Relaxed structures from a DFT study of C at the coincidence interface of Cu(111) with Ti-terminated TiN(111)

They can include metastable forms and reference structures, such as a clean host or a free molecule. Learned potentials proposed many of the starting structures, and made any amorphous part.

A slab (CCu84N27Ti36, net moment 3.3 μB), relaxed in r2SCAN with the first 30 atoms held:
148
Lattice="7.5849 4.3791 0 -7.5849 4.3791 0 0 0 34.93" pbc="T T F"
N -1.696 2.94 12.618
N 3.361 2.94 12.618
N 0.833 7.319 12.618
N 0.833 1.48 12.66
N -4.224 4.399 12.66
N 0.833 4.399 12.66
N 5.889 4.399 12.66
N -1.696 5.859 12.66
N 3.361 5.859 12.66
Ti -2.523 1.507 13.802
Ti 2.534 1.507 13.802
Ti -0.041 2.94 13.802
Ti 5.015 2.94 13.802
Ti -2.523 4.372 13.802
Ti 2.534 4.372 13.802
Ti 0.006 5.886 13.802
Ti 2.487 7.319 13.802
Ti 0.006 8.751 13.802
Cu -1.696 2.94 16.009
Cu 3.361 2.94 16.009
Cu 0.833 7.319 16.009
Cu -0.502 0.866 16.082
Cu -4.089 2.943 16.082
Cu 0.968 2.943 16.082
Cu -5.553 5.011 16.082
Cu -0.496 5.011 16.082
Cu 4.561 5.011 16.082
Cu -3.03 5.244 16.082
Cu 2.026 5.245 16.082
Cu -1.56 7.322 16.082
C -0.852 1.477 5.259
Ti -0.043 0.076 6.444
Ti -2.472 1.481 6.442
Ti -0.044 2.882 6.442
Ti 2.51 1.48 6.514
Ti -5.064 2.945 6.503
Ti 5.05 2.947 6.513
Ti -2.534 4.391 6.514
Ti 2.521 4.393 6.503
Ti -0.016 5.859 6.503
N -3.381 5.859 7.639
N 1.676 5.859 7.648
N -3.381 2.947 7.655
N 1.682 2.935 7.653
N -5.903 4.404 7.654
N -0.86 4.403 7.655
N 4.205 4.391 7.653
N -0.86 7.315 7.654
N -0.853 1.479 7.784
Ti 0.853 1.48 8.889
Ti 3.364 2.934 8.875
Ti -1.705 2.956 8.892
Ti -4.221 4.404 8.872
Ti 0.828 4.39 8.857
Ti 5.879 4.382 8.888
Ti -1.701 5.859 8.872
Ti 3.371 5.859 8.857
Ti 0.828 7.327 8.861
N -5.067 2.939 10.144
N 2.518 4.399 10.144
N -0.009 5.859 10.144
N -0.008 0.017 10.155
N -2.541 1.48 10.156
N 2.52 1.48 10.158
N -0.009 2.942 10.156
N 5.045 2.939 10.158
N -2.539 4.4 10.158
Ti -0.851 1.476 11.422
Ti -3.388 2.938 11.426
Ti 1.67 2.942 11.425
Ti -5.907 4.402 11.425
Ti -0.848 4.405 11.426
Ti 4.204 4.405 11.425
Ti -3.379 5.855 11.422
Ti 1.678 5.855 11.418
Ti -0.856 7.318 11.425
Cu -2.936 2.189 18.154
Cu -0.421 2.241 18.154
Cu 2.12 2.19 18.154
Cu -6.779 4.393 18.154
Cu -4.222 4.401 18.158
Cu -1.722 4.392 18.155
Cu 0.835 4.401 18.158
Cu 3.334 4.393 18.154
Cu 5.892 4.401 18.158
Cu -2.949 6.62 18.154
Cu -0.408 6.569 18.154
Cu 2.107 6.62 18.154
Cu -1.688 1.482 20.222
Cu 0.836 1.48 20.215
Cu -5.488 3.675 20.222
Cu -2.961 3.666 20.222
Cu -0.431 3.675 20.222
Cu 2.095 3.667 20.223
Cu 4.625 3.675 20.222
Cu -4.216 5.861 20.222
Cu -1.693 5.859 20.215
Cu 0.841 5.861 20.222
Cu 3.364 5.859 20.215
Cu -0.433 8.046 20.222
Cu -0.429 0.751 22.286
Cu -4.223 2.94 22.286
Cu -1.694 2.941 22.285
Cu 0.834 2.94 22.286
Cu 3.363 2.941 22.285
Cu -5.486 5.132 22.285
Cu -2.957 5.13 22.286
Cu -0.43 5.132 22.285
Cu 2.1 5.13 22.286
Cu 4.627 5.131 22.285
Cu -1.695 7.319 22.286
Cu 0.834 7.32 22.285
Cu -2.955 2.213 24.351
Cu -0.427 2.212 24.352
Cu 2.101 2.213 24.351
Cu -6.748 4.402 24.351
Cu -4.22 4.402 24.351
Cu -1.691 4.402 24.351
Cu 0.837 4.402 24.351
Cu 3.365 4.402 24.351
Cu 5.893 4.402 24.351
Cu -2.955 6.591 24.352
Cu -0.427 6.592 24.351
Cu 2.101 6.591 24.352
Cu -1.688 1.485 26.411
Cu 0.84 1.484 26.41
Cu -5.481 3.674 26.411
Cu -2.953 3.674 26.41
Cu -0.424 3.674 26.411
Cu 2.104 3.674 26.41
Cu 4.633 3.674 26.411
Cu -4.217 5.864 26.411
Cu -1.688 5.863 26.41
Cu 0.84 5.864 26.411
Cu 3.369 5.863 26.41
Cu -0.424 8.054 26.41
Cu -0.424 0.755 28.452
Cu -4.217 2.944 28.452
Cu -1.689 2.944 28.453
Cu 0.839 2.944 28.452
Cu 3.368 2.944 28.453
Cu -5.481 5.134 28.452
Cu -2.953 5.134 28.452
Cu -0.424 5.134 28.452
Cu 2.104 5.134 28.452
Cu 4.632 5.133 28.452
Cu -1.689 7.323 28.452
Cu 0.84 7.323 28.453

A slab (CCu84N27Ti36, net moment 5.6 μB), relaxed in r2SCAN with the first 30 atoms held:
148
Lattice="7.5849 4.3791 0 -7.5849 4.3791 0 0 0 34.93" pbc="T T F"
N -1.696 2.94 12.618
N 3.361 2.94 12.618
N 0.833 7.319 12.618
N 0.833 1.48 12.66
N -4.224 4.399 12.66
N 0.833 4.399 12.66
N 5.889 4.399 12.66
N -1.696 5.859 12.66
N 3.361 5.859 12.66
Ti -2.523 1.507 13.802
Ti 2.534 1.507 13.802
Ti -0.041 2.94 13.802
Ti 5.015 2.94 13.802
Ti -2.523 4.372 13.802
Ti 2.534 4.372 13.802
Ti 0.006 5.886 13.802
Ti 2.487 7.319 13.802
Ti 0.006 8.751 13.802
Cu -1.696 2.94 16.009
Cu 3.361 2.94 16.009
Cu 0.833 7.319 16.009
Cu -0.502 0.866 16.082
Cu -4.089 2.943 16.082
Cu 0.968 2.943 16.082
Cu -5.553 5.011 16.082
Cu -0.496 5.011 16.082
Cu 4.561 5.011 16.082
Cu -3.03 5.244 16.082
Cu 2.026 5.245 16.082
Cu -1.56 7.322 16.082
Ti -0.01 0.02 6.502
Ti -2.538 1.48 6.502
Ti 2.518 1.48 6.502
Ti -5.067 2.94 6.502
Ti -0.01 2.939 6.502
Ti 5.046 2.94 6.502
Ti -2.538 4.399 6.503
Ti 2.518 4.399 6.502
Ti -0.01 5.859 6.502
N -0.853 1.48 7.656
N -3.381 2.94 7.656
N 1.676 2.939 7.656
N -5.909 4.399 7.656
N -0.853 4.399 7.656
N 4.204 4.399 7.656
N -3.381 5.859 7.656
N 1.676 5.859 7.656
N -0.853 7.319 7.656
Ti 0.833 1.48 8.877
Ti -1.695 2.939 8.881
Ti 3.361 2.939 8.881
Ti -4.224 4.399 8.877
Ti 0.833 4.399 8.877
Ti 5.889 4.399 8.877
Ti -1.695 5.859 8.877
Ti 3.361 5.859 8.877
Ti 0.833 7.319 8.881
N -0.01 0.02 10.15
N -2.538 1.48 10.15
N 2.519 1.48 10.15
N -5.067 2.94 10.15
N -0.011 2.94 10.15
N 5.046 2.94 10.15
N -2.538 4.399 10.15
N 2.518 4.399 10.15
N -0.01 5.86 10.15
Ti -0.851 1.476 11.425
Ti -3.386 2.94 11.424
Ti 1.671 2.94 11.424
Ti -5.907 4.404 11.424
Ti -0.851 4.404 11.424
Ti 4.206 4.404 11.424
Ti -3.379 5.855 11.424
Ti 1.678 5.855 11.425
Ti -0.858 7.319 11.424
Cu -2.938 2.189 18.156
Cu -0.423 2.239 18.153
Cu 2.121 2.19 18.155
Cu -6.78 4.39 18.153
Cu -4.223 4.403 18.157
Cu -1.724 4.393 18.154
Cu 0.835 4.401 18.16
Cu 3.335 4.393 18.157
Cu 5.89 4.399 18.16
Cu -2.95 6.62 18.155
Cu -0.407 6.566 18.152
Cu 2.109 6.618 18.155
Cu -1.693 1.479 20.222
Cu 0.834 1.479 20.208
Cu -5.487 3.675 20.222
Cu -2.964 3.668 20.221
Cu -0.433 3.674 20.216
Cu 2.096 3.667 20.224
Cu 4.624 3.674 20.228
Cu -4.216 5.863 20.224
Cu -1.692 5.859 20.214
Cu 0.842 5.861 20.224
Cu 3.362 5.858 20.221
Cu -0.433 8.042 20.221
Cu -0.431 0.75 22.279
Cu -4.217 2.94 22.289
Cu -1.696 2.939 22.279
Cu 0.832 2.938 22.277
Cu 3.363 2.946 22.297
Cu -5.487 5.136 22.278
Cu -2.953 5.136 22.284
Cu -0.426 5.128 22.278
Cu 2.104 5.128 22.297
Cu 4.625 5.13 22.301
Cu -1.692 7.323 22.289
Cu 0.842 7.321 22.283
Cu -0.432 2.209 24.342
Cu -6.75 4.401 24.337
Cu -4.225 4.411 24.334
Cu -1.692 4.4 24.337
Cu -0.421 6.583 24.335
Cu -2.954 2.209 24.369
Cu 2.091 2.218 24.351
Cu 0.836 4.391 24.35
Cu 3.361 4.399 24.393
Cu 5.891 4.405 24.368
Cu -2.951 6.604 24.357
Cu 2.114 6.589 24.357
Cu -1.655 1.504 26.444
Cu 0.833 1.471 26.401
Cu -5.483 3.675 26.394
Cu -2.981 3.707 26.382
Cu -0.439 3.674 26.401
Cu 0.866 5.83 26.382
Cu -4.233 5.903 26.382
Cu -1.688 5.859 26.393
Cu -0.41 8.012 26.381
Cu 2.061 3.649 26.465
Cu 4.642 3.707 26.463
Cu 3.402 5.854 26.463
Cu -5.42 5.147 28.43
Cu -0.381 5.179 28.431
Cu -3.021 5.305 28.424
Cu 0.954 7.178 28.425
Cu -0.199 0.416 28.507
Cu -4.234 2.966 28.451
Cu 3.349 3.014 28.47
Cu -1.869 3.309 28.509
Cu 2.156 5.082 28.469
Cu -1.677 7.296 28.451
Cu 0.615 2.814 28.571
Cu 4.838 5.252 28.624
C -1.069 1.842 29.135

A slab (Cu83N27Ti36, net moment 5.6 μB), relaxed in r2SCAN with the first 30 atoms held:
146
Lattice="7.5849 4.3791 0 -7.5849 4.3791 0 0 0 34.93" pbc="T T F"
N -1.696 2.94 12.617
N 3.361 2.94 12.617
N 0.833 7.319 12.617
N 0.833 1.48 12.66
N -4.224 4.4 12.66
N 0.833 4.4 12.66
N 5.889 4.399 12.66
N -1.695 5.859 12.66
N 3.361 5.859 12.66
Ti -2.523 1.507 13.802
Ti 2.534 1.507 13.802
Ti -0.041 2.94 13.802
Ti 5.015 2.94 13.802
Ti -2.523 4.372 13.802
Ti 2.534 4.372 13.802
Ti 0.006 5.886 13.802
Ti 2.487 7.319 13.802
Ti 0.006 8.752 13.802
Cu -1.696 2.94 16.009
Cu 3.361 2.94 16.009
Cu 0.833 7.319 16.009
Cu -0.502 0.865 16.082
Cu -4.089 2.943 16.082
Cu 0.968 2.943 16.082
Cu -5.553 5.011 16.082
Cu -0.496 5.011 16.082
Cu 4.561 5.011 16.082
Cu -3.03 5.245 16.082
Cu 2.027 5.245 16.082
Cu -1.56 7.322 16.082
Ti -0.01 0.02 6.502
Ti -2.538 1.48 6.502
Ti 2.518 1.48 6.502
Ti -5.067 2.94 6.502
Ti -0.011 2.94 6.502
Ti 5.046 2.94 6.502
Ti -2.539 4.399 6.502
Ti 2.518 4.399 6.502
Ti -0.01 5.859 6.502
N -0.853 1.48 7.655
N -3.381 2.94 7.655
N 1.675 2.94 7.655
N -5.91 4.399 7.655
N -0.853 4.399 7.655
N 4.203 4.399 7.655
N -3.381 5.859 7.655
N 1.675 5.859 7.655
N -0.853 7.319 7.655
Ti 0.833 1.48 8.877
Ti -1.696 2.94 8.881
Ti 3.361 2.94 8.881
Ti -4.224 4.399 8.877
Ti 0.833 4.399 8.877
Ti 5.889 4.399 8.877
Ti -1.696 5.859 8.877
Ti 3.361 5.859 8.877
Ti 0.833 7.319 8.881
N -0.01 0.02 10.149
N -2.538 1.481 10.149
N 2.518 1.48 10.15
N -5.067 2.94 10.15
N -0.011 2.94 10.15
N 5.046 2.94 10.15
N -2.538 4.399 10.15
N 2.518 4.399 10.15
N -0.01 5.86 10.149
Ti -0.851 1.476 11.424
Ti -3.386 2.94 11.424
Ti 1.67 2.94 11.424
Ti -5.907 4.404 11.424
Ti -0.85 4.404 11.424
Ti 4.206 4.404 11.424
Ti -3.379 5.855 11.424
Ti 1.678 5.855 11.424
Ti -0.858 7.319 11.424
Cu -2.937 2.188 18.154
Cu -0.422 2.24 18.155
Cu 2.12 2.189 18.155
Cu -6.779 4.392 18.155
Cu -4.222 4.4 18.157
Cu -1.723 4.392 18.154
Cu 0.834 4.4 18.159
Cu 3.333 4.392 18.155
Cu 5.89 4.4 18.158
Cu -2.95 6.618 18.154
Cu -0.408 6.569 18.153
Cu 2.106 6.619 18.154
Cu -1.689 1.481 20.222
Cu 0.835 1.48 20.217
Cu -5.488 3.676 20.222
Cu -2.961 3.664 20.222
Cu -0.431 3.674 20.225
Cu 2.094 3.665 20.225
Cu 4.624 3.673 20.221
Cu -4.216 5.86 20.223
Cu -1.692 5.858 20.215
Cu 0.84 5.861 20.222
Cu 3.362 5.858 20.214
Cu -0.434 8.046 20.222
Cu -0.43 0.752 22.288
Cu -4.223 2.938 22.283
Cu -1.694 2.938 22.287
Cu 0.833 2.939 22.293
Cu 3.361 2.938 22.287
Cu -5.486 5.132 22.287
Cu -2.955 5.128 22.282
Cu -0.429 5.13 22.288
Cu 2.097 5.129 22.288
Cu 4.623 5.128 22.282
Cu -1.696 7.318 22.283
Cu 0.834 7.322 22.282
Cu -2.956 2.208 24.347
Cu -4.216 4.403 24.346
Cu 5.889 4.402 24.346
Cu -2.954 6.586 24.347
Cu -0.424 6.593 24.347
Cu 2.098 6.594 24.347
Cu -0.424 2.213 24.362
Cu 2.099 2.213 24.362
Cu -6.748 4.409 24.35
Cu -1.684 4.396 24.351
Cu 0.837 4.399 24.361
Cu 3.359 4.397 24.351
Cu -1.681 1.488 26.408
Cu 0.839 1.505 26.447
Cu -5.485 3.673 26.397
Cu -2.951 3.673 26.397
Cu -0.405 3.66 26.447
Cu 2.083 3.661 26.446
Cu 4.628 3.672 26.397
Cu -4.227 5.866 26.408
Cu -1.689 5.858 26.397
Cu 0.838 5.852 26.408
Cu 3.367 5.858 26.397
Cu -0.424 8.054 26.397
Cu -0.44 0.731 28.418
Cu -1.715 2.94 28.419
Cu 3.39 2.939 28.419
Cu -5.469 5.109 28.42
Cu -2.952 5.129 28.447
Cu 4.628 5.129 28.446
Cu -0.437 5.153 28.42
Cu 2.113 5.153 28.419
Cu 0.838 7.324 28.447
Cu -4.219 2.941 28.452
Cu -1.691 7.32 28.452

A slab (CCu83N27Ti36, net moment 5.6 μB), relaxed in r2SCAN with the first 30 atoms held:
147
Lattice="7.5849 4.3791 0 -7.5849 4.3791 0 0 0 34.93" pbc="T T F"
N -1.696 2.94 12.618
N 3.361 2.94 12.618
N 0.833 7.319 12.618
N 0.833 1.48 12.66
N -4.224 4.399 12.66
N 0.833 4.399 12.66
N 5.889 4.399 12.66
N -1.696 5.859 12.66
N 3.361 5.859 12.66
Ti -2.523 1.507 13.802
Ti 2.534 1.507 13.802
Ti -0.041 2.94 13.802
Ti 5.015 2.94 13.802
Ti -2.523 4.372 13.802
Ti 2.534 4.372 13.802
Ti 0.006 5.886 13.802
Ti 2.487 7.319 13.802
Ti 0.006 8.751 13.802
Cu -1.696 2.94 16.009
Cu 3.361 2.94 16.009
Cu 0.833 7.319 16.009
Cu -0.502 0.866 16.082
Cu -4.089 2.943 16.082
Cu 0.968 2.943 16.082
Cu -5.553 5.011 16.082
Cu -0.496 5.011 16.082
Cu 4.561 5.011 16.082
Cu -3.03 5.244 16.082
Cu 2.026 5.245 16.082
Cu -1.56 7.322 16.082
Ti -0.01 0.019 6.502
Ti -2.538 1.48 6.502
Ti 2.519 1.48 6.502
Ti -5.067 2.939 6.502
Ti -0.01 2.939 6.502
Ti 5.046 2.939 6.502
Ti -2.538 4.399 6.502
Ti 2.519 4.399 6.502
Ti -0.01 5.859 6.502
N -0.853 1.48 7.655
N -3.381 2.939 7.655
N 1.676 2.939 7.655
N -5.909 4.399 7.655
N -0.853 4.399 7.655
N 4.204 4.399 7.655
N -3.381 5.859 7.655
N 1.676 5.859 7.655
N -0.852 7.318 7.655
Ti 0.833 1.479 8.877
Ti -1.695 2.939 8.881
Ti 3.361 2.939 8.881
Ti -4.224 4.399 8.877
Ti 0.833 4.399 8.877
Ti 5.89 4.399 8.877
Ti -1.695 5.859 8.877
Ti 3.361 5.858 8.877
Ti 0.833 7.318 8.881
N -0.01 0.019 10.15
N -2.538 1.48 10.149
N 2.519 1.48 10.149
N -5.067 2.939 10.149
N -0.011 2.94 10.149
N 5.046 2.939 10.149
N -2.538 4.399 10.15
N 2.518 4.399 10.149
N -0.01 5.859 10.149
Ti -0.851 1.476 11.424
Ti -3.386 2.94 11.424
Ti 1.671 2.94 11.424
Ti -5.907 4.404 11.424
Ti -0.85 4.404 11.424
Ti 4.206 4.404 11.424
Ti -3.379 5.855 11.424
Ti 1.678 5.854 11.424
Ti -0.858 7.319 11.424
Cu -2.936 2.19 18.156
Cu -0.42 2.24 18.155
Cu 2.119 2.188 18.155
Cu -6.78 4.392 18.157
Cu -4.222 4.4 18.157
Cu -1.723 4.393 18.155
Cu 0.833 4.401 18.159
Cu 3.333 4.393 18.153
Cu 5.89 4.402 18.157
Cu -2.951 6.619 18.156
Cu -0.41 6.569 18.154
Cu 2.106 6.62 18.152
Cu -1.685 1.484 20.224
Cu 0.834 1.477 20.219
Cu -5.488 3.673 20.222
Cu -2.96 3.668 20.225
Cu -0.433 3.676 20.223
Cu 2.095 3.665 20.218
Cu 4.624 3.677 20.219
Cu -4.218 5.856 20.225
Cu -1.697 5.861 20.216
Cu 0.836 5.864 20.217
Cu 3.364 5.861 20.211
Cu -0.438 8.049 20.225
Cu -0.427 0.753 22.3
Cu -4.217 2.942 22.285
Cu -1.688 2.945 22.295
Cu 0.835 2.938 22.279
Cu 3.366 2.938 22.278
Cu -5.485 5.123 22.29
Cu -2.954 5.13 22.298
Cu -0.436 5.139 22.279
Cu 2.1 5.134 22.27
Cu 4.633 5.137 22.276
Cu -1.7 7.324 22.288
Cu 0.832 7.324 22.284
Cu 2.101 2.202 24.338
Cu 0.821 4.409 24.313
Cu 3.369 4.402 24.322
Cu -0.44 6.6 24.349
Cu 2.099 6.595 24.337
Cu -2.953 2.213 24.351
Cu -0.423 2.214 24.375
Cu -6.753 4.405 24.372
Cu -4.218 4.398 24.359
Cu -1.678 4.397 24.38
Cu 5.882 4.403 24.356
Cu -2.958 6.586 24.366
Cu 2.084 3.704 26.312
Cu -1.696 1.476 26.414
Cu -5.491 3.669 26.416
Cu -2.932 3.679 26.413
Cu 4.585 3.662 26.426
Cu -4.234 5.851 26.415
Cu -1.689 5.856 26.437
Cu 0.822 5.891 26.373
Cu 3.368 5.881 26.395
Cu -0.452 8.056 26.417
Cu 0.844 1.484 26.473
Cu -0.375 3.634 26.491
C 1.036 3.777 28.001
Cu -0.49 0.708 28.448
Cu 3.011 2.966 28.414
Cu -1.742 2.926 28.456
Cu -4.211 2.979 28.466
Cu -5.517 5.057 28.464
Cu -0.406 5.08 28.486
Cu 4.594 5.128 28.452
Cu -2.998 5.18 28.459
Cu 2.119 5.276 28.483
Cu -1.773 7.304 28.464
Cu 0.777 7.335 28.466

A slab (CCu84N27Ti36, net moment 5.6 μB), relaxed in r2SCAN with the first 30 atoms held:
148
Lattice="7.5849 4.3791 0 -7.5849 4.3791 0 0 0 34.93" pbc="T T F"
N -1.696 2.94 12.618
N 3.361 2.94 12.618
N 0.833 7.319 12.618
N 0.833 1.48 12.66
N -4.224 4.399 12.66
N 0.833 4.399 12.66
N 5.889 4.399 12.66
N -1.696 5.859 12.66
N 3.361 5.859 12.66
Ti -2.523 1.507 13.802
Ti 2.534 1.507 13.802
Ti -0.041 2.94 13.802
Ti 5.015 2.94 13.802
Ti -2.523 4.372 13.802
Ti 2.534 4.372 13.802
Ti 0.006 5.886 13.802
Ti 2.487 7.319 13.802
Ti 0.006 8.751 13.802
Cu -1.696 2.94 16.009
Cu 3.361 2.94 16.009
Cu 0.833 7.319 16.009
Cu -0.502 0.866 16.082
Cu -4.089 2.943 16.082
Cu 0.968 2.943 16.082
Cu -5.553 5.011 16.082
Cu -0.496 5.011 16.082
Cu 4.561 5.011 16.082
Cu -3.03 5.244 16.082
Cu 2.026 5.245 16.082
Cu -1.56 7.322 16.082
Ti -0.009 0.019 6.502
Ti -2.538 1.479 6.502
Ti 2.519 1.479 6.502
Ti -5.066 2.938 6.502
Ti -0.01 2.938 6.502
Ti 5.047 2.938 6.502
Ti -2.538 4.398 6.502
Ti 2.519 4.398 6.502
Ti -0.009 5.858 6.502
N -0.852 1.479 7.656
N -3.38 2.938 7.656
N 1.676 2.938 7.656
N -5.909 4.398 7.656
N -0.852 4.398 7.656
N 4.204 4.398 7.656
N -3.381 5.858 7.656
N 1.676 5.858 7.656
N -0.852 7.318 7.656
Ti 0.833 1.479 8.877
Ti -1.695 2.939 8.881
Ti 3.362 2.938 8.881
Ti -4.223 4.398 8.877
Ti 0.833 4.398 8.877
Ti 5.89 4.398 8.877
Ti -1.695 5.858 8.877
Ti 3.361 5.858 8.878
Ti 0.833 7.318 8.881
N -0.009 0.019 10.15
N -2.538 1.48 10.15
N 2.519 1.48 10.15
N -5.067 2.939 10.15
N -0.01 2.939 10.15
N 5.046 2.939 10.15
N -2.538 4.398 10.15
N 2.519 4.398 10.15
N -0.009 5.859 10.15
Ti -0.85 1.476 11.425
Ti -3.386 2.94 11.424
Ti 1.671 2.939 11.424
Ti -5.907 4.403 11.424
Ti -0.85 4.403 11.424
Ti 4.206 4.403 11.424
Ti -3.379 5.855 11.425
Ti 1.678 5.855 11.425
Ti -0.858 7.318 11.424
Cu -2.937 2.189 18.154
Cu -0.421 2.241 18.154
Cu 2.12 2.19 18.154
Cu -6.779 4.392 18.154
Cu -4.222 4.401 18.158
Cu -1.724 4.394 18.155
Cu 0.835 4.401 18.158
Cu 3.334 4.393 18.155
Cu 5.892 4.401 18.159
Cu -2.948 6.619 18.155
Cu -0.409 6.568 18.155
Cu 2.108 6.619 18.154
Cu -1.688 1.483 20.221
Cu 0.835 1.48 20.215
Cu -5.488 3.675 20.221
Cu -2.962 3.667 20.223
Cu -0.432 3.676 20.221
Cu 2.096 3.667 20.221
Cu 4.626 3.676 20.221
Cu -4.216 5.861 20.22
Cu -1.692 5.859 20.219
Cu 0.84 5.861 20.222
Cu 3.364 5.86 20.218
Cu -0.432 8.045 20.221
Cu -0.427 0.752 22.285
Cu -4.221 2.941 22.286
Cu -1.69 2.941 22.286
Cu 0.836 2.941 22.284
Cu 3.363 2.941 22.285
Cu -5.485 5.133 22.283
Cu -2.957 5.132 22.286
Cu -0.427 5.132 22.286
Cu 2.101 5.13 22.286
Cu 4.631 5.132 22.285
Cu -1.692 7.322 22.286
Cu 0.836 7.324 22.286
Cu -2.954 2.212 24.35
Cu -1.69 4.399 24.349
Cu 0.836 4.401 24.35
Cu -0.427 6.594 24.35
Cu 2.1 6.594 24.349
Cu -0.424 2.21 24.355
Cu 2.098 2.211 24.356
Cu -6.748 4.405 24.355
Cu -4.222 4.402 24.35
Cu 3.363 4.401 24.351
Cu 5.894 4.403 24.352
Cu -2.958 6.59 24.351
Cu -1.686 1.477 26.415
Cu 0.841 1.484 26.441
Cu -5.476 3.678 26.412
Cu -2.944 3.669 26.405
Cu -0.418 3.676 26.412
Cu 2.096 3.675 26.413
Cu 4.621 3.667 26.406
Cu -4.22 5.857 26.413
Cu -1.689 5.864 26.394
Cu 0.84 5.875 26.406
Cu 3.369 5.862 26.394
Cu -0.43 8.059 26.415
Cu -4.165 2.912 28.436
Cu -2.902 5.107 28.438
Cu 4.586 5.104 28.437
Cu -0.425 5.194 28.436
Cu 2.105 5.19 28.438
Cu -1.737 7.298 28.437
Cu -0.548 0.684 28.541
Cu -1.674 2.938 28.46
Cu 3.349 2.933 28.463
Cu 0.834 3.104 28.537
Cu -5.344 5.048 28.537
Cu 0.841 7.34 28.46
C 0.855 1.492 29.379

A slab (CCu84N27Ti36, net moment 5.6 μB), relaxed in r2SCAN with the first 30 atoms held:
148
Lattice="7.5849 4.3791 0 -7.5849 4.3791 0 0 0 34.93" pbc="T T F"
N -1.696 2.94 12.618
N 3.361 2.94 12.618
N 0.833 7.319 12.618
N 0.833 1.48 12.66
N -4.224 4.399 12.66
N 0.833 4.399 12.66
N 5.889 4.399 12.66
N -1.696 5.859 12.66
N 3.361 5.859 12.66
Ti -2.523 1.507 13.802
Ti 2.534 1.507 13.802
Ti -0.041 2.94 13.802
Ti 5.015 2.94 13.802
Ti -2.523 4.372 13.802
Ti 2.534 4.372 13.802
Ti 0.006 5.886 13.802
Ti 2.487 7.319 13.802
Ti 0.006 8.751 13.802
Cu -1.696 2.94 16.009
Cu 3.361 2.94 16.009
Cu 0.833 7.319 16.009
Cu -0.502 0.866 16.082
Cu -4.089 2.943 16.082
Cu 0.968 2.943 16.082
Cu -5.553 5.011 16.082
Cu -0.496 5.011 16.082
Cu 4.561 5.011 16.082
Cu -3.03 5.244 16.082
Cu 2.026 5.245 16.082
Cu -1.56 7.322 16.082
Ti -0.01 0.02 6.503
Ti -2.538 1.48 6.503
Ti 2.518 1.48 6.502
Ti -5.067 2.94 6.502
Ti -0.01 2.94 6.502
Ti 5.046 2.94 6.502
Ti -2.538 4.399 6.503
Ti 2.518 4.399 6.502
Ti -0.01 5.859 6.502
N -0.853 1.48 7.656
N -3.381 2.94 7.656
N 1.676 2.94 7.656
N -5.909 4.399 7.656
N -0.853 4.399 7.656
N 4.204 4.399 7.656
N -3.381 5.859 7.656
N 1.676 5.859 7.656
N -0.853 7.319 7.656
Ti 0.833 1.48 8.877
Ti -1.696 2.939 8.881
Ti 3.361 2.94 8.881
Ti -4.224 4.399 8.877
Ti 0.833 4.399 8.877
Ti 5.889 4.399 8.877
Ti -1.696 5.859 8.877
Ti 3.361 5.859 8.877
Ti 0.833 7.319 8.881
N -0.01 0.02 10.15
N -2.538 1.48 10.15
N 2.518 1.48 10.15
N -0.011 2.94 10.15
N 5.046 2.94 10.15
N -2.538 4.399 10.15
N 2.518 4.399 10.15
N -0.01 5.86 10.15
N -5.067 2.94 10.15
Ti -0.85 1.476 11.425
Ti -3.386 2.939 11.424
Ti 1.67 2.939 11.424
Ti -5.907 4.404 11.424
Ti -0.851 4.404 11.424
Ti 4.206 4.404 11.424
Ti -3.378 5.855 11.424
Ti 1.678 5.855 11.424
Ti -0.858 7.319 11.424
Cu -2.935 2.189 18.153
Cu -0.422 2.239 18.155
Cu 2.122 2.188 18.154
Cu -6.779 4.391 18.152
Cu -4.222 4.401 18.16
Cu -1.724 4.392 18.155
Cu 0.835 4.401 18.156
Cu 3.336 4.392 18.155
Cu 5.891 4.401 18.161
Cu -2.95 6.62 18.152
Cu -0.409 6.57 18.155
Cu 2.108 6.621 18.155
Cu -1.69 1.481 20.225
Cu 0.836 1.479 20.212
Cu -5.488 3.677 20.225
Cu -2.962 3.665 20.225
Cu -0.432 3.675 20.219
Cu 2.096 3.665 20.219
Cu 4.627 3.673 20.225
Cu -4.214 5.861 20.225
Cu -1.693 5.86 20.212
Cu 0.84 5.862 20.219
Cu 3.364 5.859 20.211
Cu -0.432 8.047 20.226
Cu -0.428 0.756 22.288
Cu -4.224 2.938 22.288
Cu -1.691 2.942 22.287
Cu 0.836 2.94 22.28
Cu 3.363 2.942 22.285
Cu -5.484 5.135 22.287
Cu -2.952 5.129 22.288
Cu -0.429 5.132 22.28
Cu 2.102 5.131 22.28
Cu 4.625 5.13 22.287
Cu -1.69 7.318 22.288
Cu 0.836 7.319 22.285
Cu -2.956 2.212 24.349
Cu -6.749 4.401 24.347
Cu 0.836 4.401 24.34
Cu -2.956 6.59 24.348
Cu -0.425 2.215 24.356
Cu 2.098 2.216 24.354
Cu -4.221 4.402 24.35
Cu -1.687 4.402 24.356
Cu 3.359 4.401 24.355
Cu 5.893 4.401 24.35
Cu -0.425 6.587 24.354
Cu 2.098 6.586 24.355
Cu -1.679 1.491 26.404
Cu 0.841 1.479 26.41
Cu -5.481 3.66 26.403
Cu -2.942 3.678 26.404
Cu -0.412 3.68 26.424
Cu 2.092 3.679 26.423
Cu 4.621 3.679 26.403
Cu 0.839 5.85 26.423
Cu -4.226 5.868 26.403
Cu -1.691 5.865 26.411
Cu 3.37 5.864 26.411
Cu -0.425 8.042 26.403
Cu -0.425 0.716 28.438
Cu -4.183 2.963 28.438
Cu -5.478 5.093 28.437
Cu -2.986 5.152 28.438
Cu 4.665 5.152 28.438
Cu -1.722 7.345 28.437
Cu 0.845 2.83 28.528
Cu -1.684 2.946 28.461
Cu 3.367 2.944 28.459
Cu -0.519 5.193 28.529
Cu 2.194 5.186 28.53
Cu 0.84 7.322 28.458
C 0.833 4.397 29.462
